Relaxed structures from a DFT study of the aqueous equilibrium [Fe(C2H9N2)(OH)(H2O)4]³⁺ + C2H8N2 ⇌ [Fe(C2H8N2)2(H2O)2]³⁺ + 3 H2O; ligand, in any protonation state: ethylenediamine

They can include metastable forms and fragments. Learned potentials proposed many of the starting structures.

A dissolved species with 12 outer waters (4 C, 1 Fe, 48 H, 4 N and 16 O atoms, charge +3, sextet), relaxed in B3LYP-D4 in a continuum of water:
73
pbc="F F F"
Fe -0.434 0.917 -0.303
N 0.973 -1.841 1.568
C 1.861 -0.887 2.281
C 1.253 0.494 2.475
N 1.119 1.275 1.226
H 1.422 -2.779 1.482
H 0.769 -1.497 0.598
H 2.802 -0.824 1.716
H 2.084 -1.316 3.267
H 1.918 1.03 3.171
H 0.27 0.418 2.958
H 0.985 2.254 1.485
H 2.012 1.247 0.718
N -2.522 -1.864 -1.22
C -3.185 -1.019 -2.252
C -2.257 0.013 -2.874
N -1.892 1.116 -1.961
H -1.689 -2.348 -1.619
H -2.206 -1.276 -0.403
H -4.052 -0.535 -1.78
H -3.551 -1.689 -3.041
H -2.784 0.416 -3.753
H -1.336 -0.465 -3.235
H -1.454 1.86 -2.508
H -2.74 1.526 -1.561
O -1.748 -0.036 0.703
O 0.701 2.183 -1.625
O 0.563 -0.62 -0.896
O -1.193 2.842 0.318
H 0.072 -1.945 2.07
H -3.166 -2.58 -0.866
H -2.614 0.427 0.791
H 0.982 3.047 -1.238
H 1.464 1.772 -2.103
H 1.47 -0.408 -1.163
H -0.508 3.547 0.294
H -1.585 2.843 1.23
O 3.719 1.157 -0.358
H 3.454 0.983 -1.29
H 4.531 0.65 -0.214
O -4.126 1.379 1.009
H -4.825 0.904 1.482
H -3.697 1.949 1.687
O 1.671 -1.351 -4.136
H 1.094 -1.926 -3.577
H 2.344 -1.944 -4.502
O -0.016 -2.716 -2.372
H 0.383 -3.53 -1.996
H 0.245 -1.969 -1.762
O 2.252 -4.329 1.135
H 1.852 -4.668 0.301
H 2.104 -5.028 1.789
O -2.432 2.736 2.715
H -2.208 2.045 3.394
H -2.606 3.554 3.205
O 3.548 3.714 0.692
H 3.627 3.593 1.651
H 3.666 2.811 0.311
O -1.875 0.767 4.499
H -1.818 -0.086 4.002
H -2.604 0.649 5.127
O -1.599 -1.465 2.9
H -1.714 -0.943 2.049
H -2.318 -2.114 2.912
O 2.699 0.865 -2.913
H 2.351 0.042 -3.348
H 3.181 1.347 -3.602
O 1.085 -5.079 -1.284
H 1.715 -5.507 -1.887
H 0.383 -5.738 -1.156
O 1.065 4.41 -0.136
H 1.97 4.233 0.234
H 1.094 5.304 -0.51

A dissolved species with 12 outer waters (4 C, 1 Fe, 46 H, 4 N and 15 O atoms, charge +3, sextet), relaxed in B3LYP-D4 in a continuum of water:
70
pbc="F F F"
Fe 0.858 -0.902 -0.508
N 0.467 -3.027 -0.052
C 1.435 -3.888 -0.764
C 2.807 -3.236 -0.691
N 2.698 -1.853 -1.2
H 0.558 -3.162 0.958
H -0.493 -3.297 -0.284
H 1.467 -4.902 -0.336
H 1.11 -3.97 -1.811
H 3.146 -3.186 0.354
H 3.545 -3.821 -1.262
H 2.674 -1.846 -2.223
H 3.507 -1.293 -0.922
N 0.066 2.553 0.513
C -1.316 2.072 0.761
C -1.369 0.652 1.298
N -1.114 -0.405 0.291
H 0.075 3.529 0.16
H 0.652 2.51 1.362
H -1.873 2.162 -0.181
H -1.775 2.746 1.496
H -2.377 0.505 1.718
H -0.657 0.53 2.124
H -1.734 -0.259 -0.513
H -1.432 -1.28 0.726
O -0.049 -1.349 -2.364
O 1.365 0.804 -1.15
O 1.675 -0.746 1.363
H -0.908 -1.853 -2.349
H -0.265 -0.5 -2.819
H 0.552 1.949 -0.196
H 2.256 1.178 -0.964
H 1.173 -1.197 2.114
H 1.931 0.167 1.673
O 3.608 2.196 -0.329
H 4.545 2.016 -0.494
H 3.44 3.121 -0.654
O -4.608 1.43 -0.328
H -4.284 1.18 0.551
H -4.589 2.4 -0.324
O 0.069 0.381 4.807
H 0.346 1.093 4.207
H -0.83 0.628 5.075
O -2.524 -2.36 -2.277
H -2.857 -2.749 -3.1
H -2.86 -1.421 -2.266
O 2.399 1.731 2.06
H 2.962 1.96 1.278
H 2.966 1.826 2.84
O -3.109 0.255 -2.339
H -3.58 0.731 -1.617
H -2.272 0.736 -2.505
O -0.543 1.292 -2.979
H 0.243 1.349 -2.379
H -0.293 1.73 -3.806
O 0.328 -1.921 3.278
H 0.133 -1.152 3.862
H -0.533 -2.189 2.884
O 3.011 4.709 -1.146
H 2.055 4.902 -1.009
H 3.166 4.861 -2.091
O -2.845 -4.026 -0.118
H -2.755 -3.44 -0.909
H -2.378 -4.843 -0.348
O 0.308 5.179 -0.626
H 0.161 5.956 -0.062
H -0.234 5.338 -1.416
O -2.071 -2.647 2.086
H -2.344 -3.21 1.317
H -2.889 -2.429 2.555

A dissolved species with 12 outer waters (4 C, 1 Fe, 44 H, 4 N and 14 O atoms, charge +3, doublet), relaxed in B3LYP-D4 in a continuum of water:
67
pbc="F F F"
Fe -0.215 -0.912 -0.043
N -1.972 -1.101 -0.993
C -2.044 -2.417 -1.671
C -1.404 -3.433 -0.746
N -0.097 -2.878 -0.313
H -2.11 -0.35 -1.673
H -2.745 -1.005 -0.312
H -1.482 -2.35 -2.612
H -3.084 -2.686 -1.906
H -1.267 -4.405 -1.241
H -2.025 -3.591 0.148
H 0.59 -3.02 -1.061
H 0.271 -3.413 0.488
N 1.52 -0.739 0.954
C 1.256 -0.574 2.402
C 0.112 -1.501 2.759
N -0.969 -1.271 1.766
H 2.066 0.054 0.61
H 2.111 -1.57 0.787
H 2.153 -0.797 2.998
H 0.973 0.473 2.581
H -0.255 -1.321 3.779
H 0.427 -2.55 2.682
H -1.506 -0.438 2.034
H -1.639 -2.045 1.788
O 0.708 -0.593 -1.762
O -0.533 1.019 0.175
H 0.129 -0.29 -2.524
H 1.436 0.102 -1.703
H 0.27 1.6 0.36
H -0.953 1.453 -0.622
O -1.571 5.971 0.66
H -1.086 6.619 1.196
H -2.266 6.489 0.223
O -4.141 -0.627 0.96
H -3.719 0.167 1.36
H -4.947 -0.3 0.535
O 0.006 4.528 -1.027
H -0.547 5.113 -0.45
H 0.447 5.118 -1.658
O 2.323 -2.826 -2.337
H 2.862 -2.865 -3.141
H 1.858 -1.964 -2.361
O 3.24 -3.055 0.234
H 4.205 -3.051 0.313
H 3.043 -3.007 -0.734
O -0.821 0.421 -3.655
H -1.056 1.246 -3.168
H -0.336 0.708 -4.443
O 2.647 1.181 -1.589
H 2.326 1.819 -0.905
H 2.76 1.7 -2.4
O 1.446 -4.628 1.595
H 2.185 -4.167 1.133
H 1.458 -5.531 1.245
O -1.48 2.409 -1.888
H -0.977 3.239 -1.684
H -2.419 2.65 -1.849
O 2.515 3.252 2.809
H 3.324 2.744 2.979
H 1.91 2.986 3.519
O 1.474 2.664 0.354
H 1.85 2.917 1.233
H 1.051 3.46 -0.046
O -2.583 1.381 2.054
H -2.83 2.251 2.402
H -1.869 1.537 1.401

A dissolved species with 12 outer waters (4 C, 1 Fe, 44 H, 4 N and 14 O atoms, charge +3, doublet), relaxed in B3LYP-D4 in a continuum of water:
67
pbc="F F F"
Fe 0.03 0.597 0.619
N 1.822 0.82 -0.214
C 2.041 2.233 -0.618
C 0.715 2.785 -1.101
N -0.292 2.451 -0.068
H 1.876 0.22 -1.043
H 2.576 0.531 0.419
H 2.386 2.788 0.265
H 2.818 2.3 -1.393
H 0.413 2.302 -2.04
H 0.768 3.87 -1.269
H -1.237 2.523 -0.452
H -0.255 3.125 0.706
N 0.429 -1.232 1.338
C 1.166 -1.128 2.624
C 0.686 0.125 3.336
N 0.745 1.234 2.354
H 0.978 -1.783 0.665
H -0.454 -1.728 1.479
H 2.236 -1.045 2.391
H 1.015 -2.026 3.24
H 1.31 0.352 4.213
H -0.354 0.011 3.667
H 0.201 2.051 2.672
H 1.723 1.541 2.261
O -0.674 -0.157 -1.06
O -1.74 0.496 1.452
H -1.088 -1.068 -0.998
H -0.041 -0.188 -1.841
H -2.303 -0.328 1.398
H -2.333 1.296 1.469
O -0.859 3.678 2.654
H -0.924 4.437 3.252
H -1.781 3.461 2.386
O 1.103 -0.232 -2.977
H 0.877 0.167 -3.83
H 1.456 -1.137 -3.172
O -3.629 3.461 -0.955
H -3.313 2.687 -1.486
H -3.084 4.21 -1.241
O -3.203 2.716 1.586
H -3.399 3.044 0.665
H -4.055 2.665 2.045
O -3.1 -1.767 1.341
H -2.729 -2.146 0.506
H -4.052 -1.676 1.185
O 2.271 -2.711 -0.465
H 2.375 -2.676 -1.446
H 3.12 -3.022 -0.118
O -1.789 -2.553 -0.907
H -2.293 -2.806 -1.695
H -1.12 -3.274 -0.76
O 0.463 -4.822 -3.27
H -0.381 -4.66 -3.719
H 0.255 -4.794 -2.307
O -2.817 1.224 -2.277
H -2.072 0.766 -1.83
H -2.502 1.386 -3.179
O 2.161 -2.707 -3.208
H 2.924 -2.851 -3.787
H 1.553 -3.482 -3.346
O 3.717 1.214 2.053
H 4.123 0.641 2.721
H 4.365 1.921 1.908
O 0.136 -4.399 -0.557
H 0.96 -3.874 -0.393
H 0.079 -5.058 0.152
